Relaxed point defects in Bi2TeO5 (Aem2)

Each is one defect in a periodic cell, named by the atoms that it adds and removes. Nearby atoms may have rearranged, and its site needn't be the most stable one. Unless it was free, the lattice is the bulk crystal's, which may come from another functional.

One interstitial Te atom (Bi24O60Te13, charge +6), loosely relaxed in r2SCAN+rVV10:
97
Lattice="-11.541 0 0 0 8.2212 8.2459 0 8.2212 -8.2459" pbc="T T T"
O -8.21 8.924 -7.301
O -10.798 8.202 -6.816
Te -4.396 9.559 -5.893
Bi -2.136 6.658 -5.795
Bi -9.876 10.14 -5.848
Te -7.23 6.978 -5.729
Te -10.413 6.87 -5.564
O -3.01 8.762 -4.883
O -8.812 7.736 -4.735
O -6.757 5.613 -4.558
O -5.132 10.614 -4.509
O -0.024 10.836 -4.499
O -10.256 5.461 -4.317
O -3.509 5.835 -4.173
O -11.483 7.724 -4.233
O -8.127 10.964 -4.111
O -2.364 11.872 -3.639
Bi -1.427 9.807 -3.099
Te -4.41 6.998 -2.956
Te -7.4 9.656 -2.998
Bi -4.344 12.209 -2.988
Bi -7.131 3.915 -2.913
Bi -10.315 12.327 -2.871
Bi -1.251 4.086 -2.836
Bi -10.203 7.052 -2.427
O -9 9.309 -2.099
O -2.958 7.67 -2.002
O -4.902 2.459 -1.759
O -4.996 5.699 -1.751
O -6.508 13.982 -1.785
O -11.508 2.747 -1.745
O -0.166 5.618 -1.718
O -6.549 10.765 -1.713
O -0.093 10.994 -1.697
O -11.504 13.748 -1.671
O -8.075 5.533 -1.611
O -0.145 8.338 -1.374
O -8.179 2.551 -1.255
O -3.02 10.725 -1.199
O -3.604 13.631 -1.195
O -2.257 3.745 -0.934
O -9.237 12.498 -0.872
Bi -10.117 14.988 -0.535
Bi -1.261 1.582 -0.385
Te -7.391 6.826 -0.408
Te -4.565 15.028 -0.419
Te -7.03 1.399 -0.313
Te -4.159 9.513 -0.276
Bi -7.257 12.296 -0.283
Bi -4.246 4.038 -0.182
Bi -10.203 4.236 -0.166
Bi -10.508 9.729 -0.183
Bi -1.518 12.315 -0.216
Bi -1.371 6.888 -0.143
O -9.142 7.167 0.194
O -3.131 15.68 0.668
O -6.231 2.688 0.82
O -2.878 8.71 0.808
O -11.319 2.712 0.941
O -6.678 5.833 1.001
O -4.866 10.72 0.99
O -0.471 10.888 1.018
O -5.537 14.195 0.994
O -11.506 5.515 1.072
O -0.093 8.215 1.342
O -3.33 2.58 1.437
O -8.02 10.795 1.416
O -3.193 5.616 1.451
O -11.443 13.927 1.574
O -8.675 14.255 1.657
O -9.1 3.992 1.817
O -2.666 12.838 1.757
Te -7.16 9.423 2.378
Bi -7.111 4.206 2.55
Bi -10.344 6.807 2.514
Te -4.188 6.832 2.479
Bi -1.302 4.077 2.59
Bi -1.328 9.524 2.634
Bi -9.96 11.916 2.619
Bi -4.556 12.266 2.593
O -8.672 8.8 3.29
O -2.783 7.531 3.476
O -6.261 10.429 3.699
O -0.188 5.517 3.836
O -4.879 5.622 3.782
O -11.415 10.848 3.794
O -11.514 8.176 4.036
O -3.401 10.985 4.038
O -8.136 5.621 4.072
O -8.909 11.496 4.45
Te -7.226 6.879 5.102
Te -4.121 9.618 5.137
Bi -10.109 9.622 5.223
Bi -1.247 6.965 5.317
O -2.423 9.268 5.878
O -8.737 7.478 6.037
O -11.521 8.227 6.827

One interstitial Te atom (Bi24O60Te13, charge +4), loosely relaxed in r2SCAN+rVV10:
97
Lattice="-11.541 0 0 0 8.2212 8.2459 0 8.2212 -8.2459" pbc="T T T"
O -2.808 7.566 -7.539
O -11.531 8.207 -6.87
Te -4.172 9.592 -5.834
Te -7.245 6.998 -5.696
Bi -10.218 9.6 -5.701
Bi -1.294 7.145 -5.586
O -2.513 9.162 -5.031
O -8.732 7.608 -4.731
O -11.283 5.585 -4.519
O -4.857 10.695 -4.477
O -6.525 5.827 -4.398
O -0.061 10.864 -4.371
O -3.549 5.447 -4.245
O -11.463 8.24 -4.132
O -8.183 10.814 -4.119
O -9.064 4.116 -3.497
O -2.271 12.299 -3.293
Te -4.205 6.824 -3.137
Bi -10.223 6.772 -2.969
Te -7.355 9.594 -2.959
Bi -1.223 9.531 -2.937
Bi -10.137 12.29 -2.855
Bi -4.375 12.317 -2.925
Bi -7.104 4.1 -2.736
Bi -1.315 4.053 -2.683
O -2.51 7.211 -2.414
O -8.914 9.106 -2.037
O -4.849 2.506 -1.808
O -0.048 2.662 -1.651
O -0.055 5.479 -1.667
O -4.975 5.863 -1.722
O -6.621 10.787 -1.707
O -11.435 10.9 -1.651
O -11.43 13.718 -1.693
O -6.504 14 -1.64
O -11.525 8.163 -1.407
O -8.122 2.582 -1.322
O -8.101 5.564 -1.277
O -3.397 10.725 -1.28
O -3.433 13.882 -1.319
Bi -1.567 12.299 -0.905
O -2.339 4.331 -0.812
O -9.173 12.649 -0.836
Bi -1.344 6.668 -0.268
Te -7.316 6.936 -0.27
Bi -10.172 14.945 -0.266
Te -7.292 1.297 -0.232
Bi -1.189 1.328 -0.218
Bi -4.327 4.145 -0.168
Bi -10.319 9.455 -0.183
Te -4.333 9.473 -0.22
Te -4.3 15.171 -0.25
Bi -10.228 4.075 -0.062
Bi -7.23 12.414 -0.147
O -8.944 7.495 0.501
O -8.85 0.675 0.589
O -2.929 8.749 0.781
O -0.776 10.926 1.023
O -6.613 2.41 1.12
O -11.425 2.658 1.107
O -11.513 5.443 1.099
O -6.588 5.943 1.147
O -5.205 10.536 1.055
O -0.617 13.572 1.101
O -5.208 14.169 1.052
O -3.388 2.624 1.271
O -3.435 5.611 1.338
O -11.532 8.119 1.336
O -3.049 12.399 1.305
O -8.16 13.939 1.521
O -8.239 10.785 1.598
O -9.193 4.316 1.952
Te -1.411 12.256 2.217
Bi -10.18 6.615 2.485
Te -4.209 6.871 2.476
Te -7.255 9.478 2.529
Bi -7.222 4.149 2.614
Bi -4.81 12.325 2.597
Bi -1.267 9.164 2.657
Bi -1.283 4.056 2.776
Bi -9.82 12.335 2.802
O -2.536 7.239 3.281
O -8.632 8.746 3.571
O -11.177 10.764 3.602
O -4.903 5.736 3.814
O -6.496 10.617 3.836
O -3.524 10.876 3.825
O -0.044 5.474 3.881
O -11.427 8.114 4.122
O -8.17 5.587 4.258
Te -4.149 9.625 5.098
Bi -10.19 9.582 5.246
Te -7.309 6.88 5.297
Bi -1.196 6.862 5.315
O -2.427 9.318 5.78
O -8.84 7.414 6.258
O -11.467 8.168 6.857

One interstitial Te atom (Bi24O60Te13, charge +7, atomic moments summing to 0.9 μB), loosely relaxed in r2SCAN+rVV10:
97
Lattice="-11.541 0 0 0 8.2212 8.2459 0 8.2212 -8.2459" pbc="T T T"
O -8.279 9.124 -7.227
O -10.772 8.28 -6.743
Te -4.384 9.57 -5.894
Bi -9.869 10.176 -5.91
Bi -2.136 6.659 -5.796
Te -7.201 6.99 -5.737
Te -10.389 6.896 -5.528
O -3.024 8.765 -4.861
O -8.805 7.785 -4.728
O -6.736 5.642 -4.561
O -5.143 10.637 -4.527
O -11.499 10.787 -4.536
O -10.204 5.47 -4.31
O -3.5 5.833 -4.168
O -11.492 7.699 -4.197
O -8.196 10.839 -4.237
O -2.326 11.833 -3.661
Bi -1.407 9.748 -3.09
Te -4.39 7.006 -2.954
Te -7.423 9.623 -3.029
Bi -4.313 12.19 -3.003
Bi -7.12 3.916 -2.929
Bi -1.248 4.087 -2.859
Bi -10.306 12.324 -2.859
Bi -10.19 7.054 -2.403
O -9 9.319 -2.086
O -2.925 7.69 -2.021
O -11.51 2.744 -1.761
O -6.585 10.84 -1.839
O -6.506 13.979 -1.772
O -4.947 2.412 -1.717
O -0.151 5.602 -1.71
O -4.961 5.719 -1.727
O -0.087 10.983 -1.704
O -11.502 13.74 -1.673
O -8.061 5.526 -1.607
O -0.151 8.333 -1.365
O -8.139 2.574 -1.289
O -2.995 10.694 -1.218
O -3.642 13.608 -1.15
O -2.261 3.725 -0.971
O -9.229 12.573 -0.869
Bi -10.132 14.966 -0.532
Bi -1.28 1.568 -0.413
Te -7.396 6.813 -0.389
Te -4.597 15.025 -0.409
Te -7.032 1.468 -0.267
Te -4.151 9.504 -0.282
Bi -7.245 12.295 -0.308
Bi -4.231 4.048 -0.19
Bi -10.229 4.248 -0.219
Bi -10.52 9.726 -0.168
Bi -1.541 12.299 -0.226
Bi -1.378 6.884 -0.14
O -9.159 7.147 0.187
O -3.179 15.682 0.695
O -6.209 2.766 0.818
O -2.881 8.692 0.806
O -11.307 2.712 0.914
O -6.7 5.825 1.033
O -4.845 10.727 0.973
O -0.486 10.885 1.013
O -5.604 14.207 1.006
O -11.506 5.503 1.067
O -0.106 8.207 1.347
O -3.308 2.584 1.439
O -8.034 10.786 1.421
O -3.154 5.589 1.489
O -11.433 14.009 1.578
O -8.671 14.306 1.656
O -9.084 3.947 1.796
O -2.651 12.832 1.764
Te -7.166 9.417 2.38
Bi -10.352 6.801 2.515
Te -4.18 6.816 2.482
Bi -1.302 4.07 2.572
Bi -7.09 4.203 2.574
Bi -1.334 9.523 2.637
Bi -9.943 11.924 2.618
Bi -4.544 12.255 2.6
O -8.666 8.776 3.301
O -2.795 7.541 3.486
O -6.258 10.43 3.692
O -0.183 5.493 3.836
O -4.88 5.613 3.786
O -11.399 10.837 3.779
O -11.524 8.166 4.035
O -8.157 5.583 4.108
O -3.417 10.997 4.089
O -8.896 11.481 4.437
Te -7.246 6.862 5.115
Te -4.148 9.604 5.15
Bi -10.112 9.607 5.212
Bi -1.258 6.952 5.315
O -2.456 9.232 5.898
O -8.747 7.466 6.063
O -0.001 8.214 6.822

One interstitial Te atom (Bi24O60Te13, charge +5, atomic moments summing to 0.8 μB), loosely relaxed in r2SCAN+rVV10:
97
Lattice="-11.541 0 0 0 8.2212 8.2459 0 8.2212 -8.2459" pbc="T T T"
O -8.617 8.87 -7.526
O -0.009 8.396 -6.688
Bi -9.981 10.132 -5.867
Bi -2.149 6.657 -5.776
Te -4.393 9.532 -5.847
Te -7.186 6.847 -5.748
Te -10.633 7.033 -5.675
O -3.011 8.725 -4.835
O -8.702 7.506 -4.721
O -6.538 5.652 -4.465
O -5.112 10.603 -4.468
O -0.038 10.918 -4.511
O -10.793 5.551 -4.429
O -3.525 5.8 -4.158
O -8.154 10.851 -4.18
O -11.34 7.982 -4.139
O -2.349 11.892 -3.64
Bi -1.369 9.83 -3.082
Te -7.38 9.601 -3.015
Bi -7.115 3.917 -2.898
Te -4.377 6.968 -2.913
Bi -4.305 12.219 -2.946
Bi -10.256 12.352 -2.888
Bi -1.299 4.086 -2.806
Bi -10.186 7.011 -2.505
O -8.998 9.211 -2.148
O -2.866 7.608 -2.024
O -6.444 14.051 -1.751
O -4.957 2.352 -1.74
O -11.529 2.755 -1.722
O -0.198 5.613 -1.699
O -4.923 5.67 -1.682
O -6.618 10.759 -1.745
O -0.019 11.004 -1.693
O -11.425 13.785 -1.705
O -8.014 5.515 -1.533
O -0.084 8.309 -1.369
O -8.169 2.538 -1.307
O -3.445 13.737 -1.31
O -3.023 10.779 -1.191
O -2.304 3.763 -0.897
O -9.182 12.676 -0.896
Bi -10.039 14.959 -0.518
Te -7.343 6.822 -0.355
Te -4.459 15.033 -0.426
Te -7.191 1.297 -0.293
Bi -1.215 1.501 -0.326
Te -4.14 9.542 -0.291
Bi -4.268 3.991 -0.164
Bi -10.223 4.264 -0.17
Bi -1.358 6.904 -0.163
Bi -10.443 9.695 -0.185
Bi -7.229 12.372 -0.206
Bi -1.395 12.398 -0.144
O -9.075 7.215 0.261
O -3.025 15.695 0.664
O -2.851 8.747 0.788
O -6.418 2.478 0.963
O -11.38 2.801 0.951
O -4.893 10.695 0.999
O -0.383 10.905 1.039
O -5.306 14.067 0.95
O -11.469 5.565 1.079
O -6.661 5.807 1.056
O -3.309 5.589 1.348
O -0.038 8.254 1.345
O -0.015 13.962 1.316
O -8.082 10.822 1.381
O -3.335 2.558 1.484
O -8.234 13.874 1.502
O -9.128 3.939 1.839
O -2.628 12.812 1.775
Te -7.211 9.463 2.347
Bi -10.308 6.848 2.521
Te -4.182 6.814 2.471
Bi -7.124 4.115 2.565
Bi -1.311 4.142 2.602
Bi -1.297 9.533 2.623
Bi -10.017 12.042 2.638
Bi -4.538 12.268 2.59
O -8.73 8.884 3.269
O -2.649 7.391 3.356
O -6.34 10.469 3.682
O -0.128 5.53 3.846
O -4.852 5.62 3.794
O -11.423 10.875 3.799
O -11.494 8.213 4.034
O -8.108 5.557 4.119
O -3.412 10.974 4.086
O -8.999 11.761 4.522
Te -7.207 6.86 5.1
Te -4.14 9.579 5.137
Bi -10.13 9.677 5.231
Bi -1.209 6.97 5.314
O -2.474 9.187 5.914
O -8.736 7.462 6.011
O -11.458 8.249 6.805

O in place of one Bi atom (Bi23O61Te12, charge +1), loosely relaxed in r2SCAN+rVV10:
96
Lattice="-11.541 0 0 0 8.2212 8.2459 0 8.2212 -8.2459" pbc="T T T"
O -8.71 8.779 -7.532
O -11.503 8.144 -6.939
Bi -1.334 6.724 -5.79
Te -7.355 6.88 -5.773
Te -4.245 9.568 -5.775
Bi -10.27 9.554 -5.704
O -8.887 7.497 -4.883
O -2.739 8.851 -4.94
O -0.211 10.849 -4.522
O -11.488 5.506 -4.429
O -6.676 5.756 -4.418
O -4.884 10.592 -4.352
O -11.491 8.226 -4.157
O -3.376 5.615 -4.128
O -8.529 10.757 -3.839
O -2.388 12.535 -3.689
O -9.255 3.958 -3.558
Bi -10.251 6.847 -2.989
Te -4.221 6.896 -3.047
Te -7.407 9.547 -3.005
Bi -1.252 9.556 -2.996
Bi -4.348 12.357 -2.984
Bi -7.277 4.059 -2.912
Bi -1.391 4.12 -2.853
Bi -10.178 12.308 -2.852
O -2.66 7.397 -2.151
O -8.758 8.697 -2.003
O -4.971 2.551 -1.783
O -5.009 5.79 -1.752
O -6.511 14 -1.78
O -0.082 2.769 -1.663
O -0.051 5.44 -1.673
O -11.409 10.809 -1.725
O -11.497 13.739 -1.707
O -6.643 10.599 -1.632
O -11.53 8.129 -1.423
O -3.342 10.82 -1.396
O -8.285 2.553 -1.301
O -3.369 13.816 -1.334
O -8.317 5.532 -1.133
O -2.388 4.372 -0.86
O -9.215 12.296 -0.871
Te -7.392 1.166 -0.429
Bi -10.299 4.102 -0.334
Te -7.264 6.904 -0.331
Te -4.221 9.556 -0.334
Te -4.21 15.144 -0.33
Bi -1.209 1.318 -0.194
Bi -1.277 6.739 -0.223
Bi -10.309 9.572 -0.227
Bi -7.267 12.3 -0.166
Bi -1.327 12.298 -0.155
Bi -10.334 14.992 -0.243
Bi -4.353 4.231 -0.129
O -2.649 15.731 0.532
O -2.698 8.929 0.553
O -8.563 7.626 0.808
O -6.256 5.952 0.91
O -11.271 2.65 0.984
O -11.267 5.502 0.997
O -4.925 10.673 1.007
O -0.097 13.735 1.013
O -6.706 2.777 1.131
O -0.162 10.878 1.061
O -4.99 14.146 1.056
O 0 8.184 1.331
O -3.369 2.623 1.414
O -3.38 5.656 1.419
O -8.167 10.839 1.395
O -8.247 13.843 1.411
O -8.792 3.545 1.55
O -7.505 3.747 1.727
O -2.379 12.587 1.821
Te -4.304 6.921 2.455
Te -7.329 9.549 2.468
Bi -1.308 9.525 2.504
Bi -4.324 12.388 2.521
Bi -1.351 4.105 2.617
Bi -10.256 6.89 2.559
Bi -10.283 12.291 2.681
O -2.746 7.519 3.336
O -8.893 9.005 3.339
O -0.164 5.575 3.698
O -5.008 5.856 3.832
O -6.619 10.648 3.839
O -11.513 10.875 3.824
O -11.531 8.189 4.049
O -3.375 10.859 4.037
O -8.805 6.065 4.769
Bi -1.32 6.747 5.184
Te -7.217 6.906 5.164
Te -4.207 9.625 5.191
Bi -10.299 9.657 5.214
O -2.628 9.151 6.067
O -8.098 8.109 6.427
O -11.507 8.251 6.816

O in place of one Bi atom (Bi23O61Te12, charge +3), loosely relaxed in r2SCAN+rVV10:
96
Lattice="-11.541 0 0 0 8.2212 8.2459 0 8.2212 -8.2459" pbc="T T T"
O -8.75 8.756 -7.59
O -11.48 8.143 -6.942
Bi -1.325 6.752 -5.757
Te -7.349 6.857 -5.782
Te -4.129 9.622 -5.783
Bi -10.236 9.518 -5.738
O -2.54 9.02 -5.005
O -8.902 7.468 -4.919
O -11.477 5.522 -4.394
O -6.673 5.749 -4.42
O -4.764 10.66 -4.371
O -11.489 10.993 -4.337
O -11.48 8.248 -4.182
O -3.368 5.638 -4.101
O -8.718 11.196 -3.78
O -9.255 4.02 -3.56
O -2.283 12.6 -3.629
Te -7.544 9.851 -3.115
Bi -10.236 6.852 -3.004
Te -4.224 6.924 -3.037
Bi -4.253 12.378 -2.957
Bi -7.284 4.056 -2.908
Bi -1.37 4.126 -2.852
Bi -1.233 9.523 -2.947
Bi -10.327 12.331 -2.833
O -2.649 7.468 -2.167
O -8.792 8.882 -2.139
O -6.541 13.934 -1.776
O -4.918 2.496 -1.739
O -5.004 5.849 -1.723
O -6.643 10.693 -1.716
O -11.394 10.867 -1.712
O -11.486 13.689 -1.694
O -0.076 2.757 -1.626
O -0.021 5.457 -1.64
O -8.307 2.495 -1.366
O -0.02 8.182 -1.435
O -3.27 10.787 -1.336
O -3.308 13.89 -1.309
O -8.333 5.496 -1.131
O -9.22 12.315 -0.962
O -2.381 4.444 -0.881
Te -7.415 1.117 -0.487
Bi -10.333 4.1 -0.305
Te -7.284 6.884 -0.345
Te -4.227 9.554 -0.302
Te -4.225 15.152 -0.285
Bi -1.231 1.292 -0.192
Bi -1.314 6.725 -0.226
Bi -10.301 9.563 -0.19
Bi -7.27 12.307 -0.151
Bi -10.314 14.989 -0.199
Bi -4.334 4.234 -0.126
Bi -1.38 12.295 -0.077
O -2.761 8.861 0.632
O -2.704 15.782 0.622
O -8.645 7.629 0.722
O -6.305 5.978 0.941
O -4.942 10.699 1.012
O -0.186 10.841 1.05
O -0.116 13.751 1.029
O -5 14.08 1.05
O -11.328 2.646 1.071
O -6.701 2.698 1.066
O -11.346 5.463 1.086
O -11.501 8.174 1.325
O -3.303 2.671 1.352
O -3.353 5.621 1.42
O -8.222 10.821 1.395
O -8.259 13.827 1.396
O -8.781 3.468 1.51
O -7.493 3.667 1.671
O -2.367 12.572 1.888
Bi -10.191 6.901 2.532
Te -4.232 6.896 2.485
Te -7.337 9.549 2.462
Bi -1.292 9.486 2.516
Bi -4.323 12.373 2.57
Bi -1.223 4.088 2.665
Bi -10.283 12.289 2.712
O -2.608 7.416 3.304
O -8.885 8.951 3.344
O -6.644 10.652 3.827
O -11.501 10.85 3.84
O -11.431 5.396 3.888
O -4.926 5.864 3.891
O -11.505 8.118 4.026
O -3.344 10.839 4.083
O -8.977 5.896 4.859
Te -7.334 6.74 5.149
Bi -1.325 6.747 5.216
Bi -10.311 9.609 5.221
Te -4.194 9.589 5.204
O -2.619 9.025 6.056
O -8.135 8.022 6.366
O -11.53 8.194 6.816

O in place of one Bi atom (Bi23O61Te12, charge -1, atomic moments summing to 1.7 μB), loosely relaxed in r2SCAN+rVV10:
96
Lattice="-11.541 0 0 0 8.2212 8.2459 0 8.2212 -8.2459" pbc="T T T"
O -8.614 8.862 -7.478
O -0.009 8.212 -6.894
Bi -1.291 6.808 -5.752
Te -7.334 6.909 -5.77
Te -4.277 9.529 -5.796
Bi -10.251 9.565 -5.732
O -8.902 7.451 -4.892
O -2.691 8.937 -4.943
O -0.201 10.857 -4.55
O -11.456 5.552 -4.442
O -6.627 5.809 -4.413
O -4.967 10.549 -4.389
O -3.41 5.62 -4.173
O -11.51 8.232 -4.14
O -8.528 10.761 -3.881
O -2.418 12.332 -3.71
O -9.23 4.096 -3.496
Te -4.251 6.879 -3.054
Bi -10.276 6.832 -2.98
Te -7.409 9.554 -3.042
Bi -1.28 9.625 -3.041
Bi -4.392 12.334 -3.033
Bi -10.153 12.332 -2.897
Bi -7.243 4.105 -2.821
Bi -1.499 4.113 -2.806
O -2.68 7.38 -2.168
O -8.762 8.724 -2.019
O -5.004 2.481 -1.771
O -5.001 5.739 -1.779
O -0.175 2.752 -1.693
O -0.171 5.471 -1.693
O -6.626 10.613 -1.686
O -11.396 10.837 -1.742
O -11.39 13.829 -1.742
O -6.625 14.038 -1.698
O -11.527 8.151 -1.389
O -3.41 10.86 -1.389
O -3.413 13.815 -1.408
O -8.122 2.614 -1.202
O -8.115 5.595 -1.199
O -9.181 12.333 -0.906
O -2.458 4.123 -0.843
Bi -10.346 4.112 -0.424
Te -7.188 1.226 -0.315
Te -7.19 6.996 -0.322
Te -4.221 9.545 -0.341
Bi -10.282 9.606 -0.257
Bi -10.277 15.057 -0.256
Te -4.213 15.118 -0.337
Bi -1.246 1.389 -0.182
Bi -1.253 6.826 -0.186
Bi -7.24 12.331 -0.181
Bi -4.422 4.12 -0.053
Bi -1.311 12.333 -0.123
O -2.653 8.991 0.518
O -2.635 15.654 0.515
O -8.619 7.574 0.758
O -6.187 6.069 0.947
O -6.198 2.173 0.952
O -11.256 2.664 0.959
O -11.264 5.553 0.961
O -4.975 10.588 1.03
O -0.137 10.904 1.028
O -0.135 13.758 1.034
O -4.962 14.058 1.024
O -0.011 8.233 1.348
O -3.384 5.609 1.44
O -8.17 10.82 1.407
O -8.169 13.846 1.399
O -3.386 2.635 1.454
O -2.405 12.32 1.822
O -7.65 4.126 1.937
O -8.886 4.115 1.985
Bi -10.256 6.879 2.513
Te -4.273 6.924 2.454
Te -7.33 9.531 2.474
Bi -1.296 9.636 2.49
Bi -4.355 12.325 2.524
Bi -1.377 4.111 2.605
Bi -10.235 12.331 2.736
O -2.685 7.503 3.31
O -8.896 8.986 3.357
O -0.198 5.584 3.698
O -4.963 5.886 3.849
O -6.619 10.621 3.836
O -11.459 10.89 3.799
O -11.508 8.211 4.105
O -3.406 10.818 4.086
O -8.549 5.696 4.372
Bi -1.278 6.819 5.207
Te -7.411 6.89 5.205
Te -4.257 9.561 5.2
Bi -10.273 9.618 5.26
O -2.691 9.05 6.091
O -8.75 7.727 6.241
O -11.523 8.294 6.861

O in place of one Bi atom (Bi23O61Te12, charge -3), loosely relaxed in r2SCAN+rVV10:
96
Lattice="-11.541 0 0 0 8.2212 8.2459 0 8.2212 -8.2459" pbc="T T T"
O -8.492 8.988 -7.383
O -11.509 8.188 -6.907
Te -4.216 9.578 -5.857
Te -7.244 6.927 -5.782
Bi -1.225 6.846 -5.742
Bi -10.136 9.76 -5.738
O -2.63 8.963 -5.028
O -8.718 7.506 -4.795
O -11.352 5.543 -4.533
O -6.488 5.791 -4.468
O -0.226 10.791 -4.505
O -4.873 10.56 -4.411
O -3.431 5.616 -4.182
O -0.015 8.136 -4.115
O -8.528 10.657 -3.796
O -2.405 12.536 -3.75
O -9.151 4.217 -3.585
Te -4.315 6.896 -3.134
Bi -4.367 12.376 -3.064
Bi -10.269 6.762 -3.006
Te -7.358 9.486 -2.975
Bi -1.251 9.525 -2.998
Bi -7.188 4.131 -2.859
Bi -1.502 4.124 -2.859
Bi -10.122 12.315 -2.932
O -2.788 7.449 -2.199
O -0.386 2.599 -1.851
O -8.631 8.619 -1.903
O -5.009 2.536 -1.794
O -0.219 5.539 -1.824
O -5.093 5.801 -1.831
O -6.578 10.619 -1.667
O -11.389 10.809 -1.746
O -11.38 13.802 -1.737
O -6.605 14.005 -1.693
O 0.001 8.148 -1.401
O -3.394 10.883 -1.413
O -3.441 13.806 -1.411
O -8.062 2.689 -1.173
O -8.064 5.589 -1.15
O -2.477 4.404 -0.917
O -9.157 12.307 -0.898
Te -4.218 9.561 -0.376
Te -7.105 1.33 -0.267
Bi -10.119 4.141 -0.268
Bi -1.324 6.727 -0.297
Te -7.105 6.972 -0.288
Te -4.218 15.107 -0.324
Bi -1.211 1.323 -0.196
Bi -10.308 9.564 -0.239
Bi -7.221 12.309 -0.188
Bi -10.29 15.032 -0.234
Bi -1.286 12.307 -0.147
Bi -4.426 4.193 -0.035
O -2.683 8.993 0.517
O -2.633 15.606 0.519
O -11.135 2.515 0.757
O -8.495 7.538 0.847
O -11.366 5.558 0.874
O -6.066 6 0.939
O -6.11 2.319 0.966
O -4.987 10.609 0.988
O -0.113 10.886 0.992
O -0.112 13.727 1.012
O -4.953 14.017 1.032
O -3.333 2.704 1.41
O -11.455 8.208 1.354
O -8.155 10.771 1.435
O -8.141 13.87 1.427
O -3.342 5.59 1.487
O -9.029 4.497 1.632
O -2.381 12.311 1.799
Bi -10.136 6.667 2.427
Te -4.244 6.938 2.447
Te -7.302 9.491 2.507
Bi -1.198 9.543 2.504
Bi -4.312 12.298 2.506
O -9.951 3.884 2.622
Bi -1.25 4.117 2.621
Bi -10.16 12.323 2.646
O -2.667 7.519 3.319
O -8.815 8.908 3.431
O -0.192 5.633 3.72
O -11.338 10.873 3.711
O -6.598 10.64 3.841
O -4.97 5.953 3.862
O -3.367 10.768 4.117
O -0.041 8.259 4.152
O -8.585 5.75 4.435
Bi -1.313 6.777 5.204
Te -4.311 9.554 5.2
Te -7.413 6.92 5.265
Bi -10.359 9.619 5.286
O -2.875 8.895 6.194
O -8.679 7.776 6.354
O -11.519 8.237 6.871

O in place of one Bi atom (Bi23O61Te12, charge -5), loosely relaxed in r2SCAN+rVV10:
96
Lattice="-11.541 0 0 0 8.2212 8.2459 0 8.2212 -8.2459" pbc="T T T"
O -11.502 8.147 -6.918
Bi -1.256 6.82 -5.767
Te -7.281 6.921 -5.799
Te -4.297 9.512 -5.781
Bi -10.333 9.787 -5.801
O -2.768 8.93 -4.902
O -8.725 7.504 -4.788
O -11.363 5.556 -4.587
O -6.471 5.767 -4.551
O -5.02 10.555 -4.401
O -0.164 10.914 -4.395
O -3.364 5.711 -4.088
O -0.09 8.222 -4.149
O -8.02 10.732 -4.062
O -9.156 4.045 -3.76
O -2.381 12.213 -3.578
Bi -10.38 6.843 -2.959
Te -4.354 6.903 -3.03
Bi -1.309 9.663 -2.985
Bi -1.42 4.084 -2.862
Bi -7.295 4.197 -2.888
Te -7.404 9.409 -2.933
Bi -10.234 12.285 -2.925
Bi -4.323 12.309 -2.945
O -9.098 9.057 -2.256
O -2.991 7.643 -2.009
O -0.252 2.596 -1.863
O -0.455 5.716 -1.899
O -4.982 5.653 -1.78
O -8.098 5.974 -1.775
O -11.368 13.777 -1.78
O -5.099 2.292 -1.732
O -11.473 10.915 -1.716
O -6.577 14 -1.679
O -6.691 10.473 -1.536
O -8.173 2.599 -1.443
O -0.013 8.245 -1.378
O -3.479 10.767 -1.357
O -3.439 13.805 -1.306
O -2.478 3.839 -0.954
O -9.197 12.277 -0.837
Te -7.354 1.336 -0.347
Bi -1.302 1.465 -0.303
Te -4.327 15.136 -0.335
Bi -4.389 4.076 -0.153
Bi -1.267 6.852 -0.167
Te -4.294 9.507 -0.243
Bi -10.297 9.622 -0.212
Bi -7.272 12.3 -0.153
Bi -10.325 15.068 -0.242
Te -7.33 6.689 -0.119
Bi -1.386 12.308 -0.133
O -8.876 0.788 0.581
O -8.661 7.859 0.558
O -2.728 9.005 0.616
O -2.867 15.772 0.632
O -8.273 5.286 0.763
O -0.212 13.771 0.925
O -6.622 2.454 0.987
O -0.057 5.452 1.005
O -0.254 10.872 1.013
O -5.103 14.084 1.028
O -4.972 10.7 1.058
O -0.161 2.604 1.169
O -3.334 5.54 1.238
O -11.471 8.19 1.299
O -3.469 2.611 1.428
O -5.929 6.017 1.422
O -8.188 13.874 1.408
O -8.174 10.833 1.536
O -2.439 12.533 1.817
Bi -10.089 6.283 2.219
Te -4.216 6.817 2.355
Bi -7.414 4.142 2.511
Bi -1.287 4.111 2.501
Bi -1.179 9.415 2.546
Te -7.195 9.518 2.462
O -9.527 3.993 2.584
Bi -10.202 12.301 2.573
Bi -4.352 12.385 2.577
O -2.428 7.154 3.099
O -8.536 8.806 3.539
O -11.309 10.812 3.665
O -0.041 5.456 3.789
O -6.403 10.655 3.751
O -4.784 5.849 3.879
O -0.01 8.226 4.139
O -8.134 5.68 4.193
O -3.438 10.868 4.154
Bi -1.256 6.765 5.127
Te -4.357 9.523 5.1
Te -7.258 6.951 5.236
Bi -10.289 9.623 5.275
O -2.87 8.826 5.991
O -8.735 7.562 6.184
O -11.514 8.247 6.851
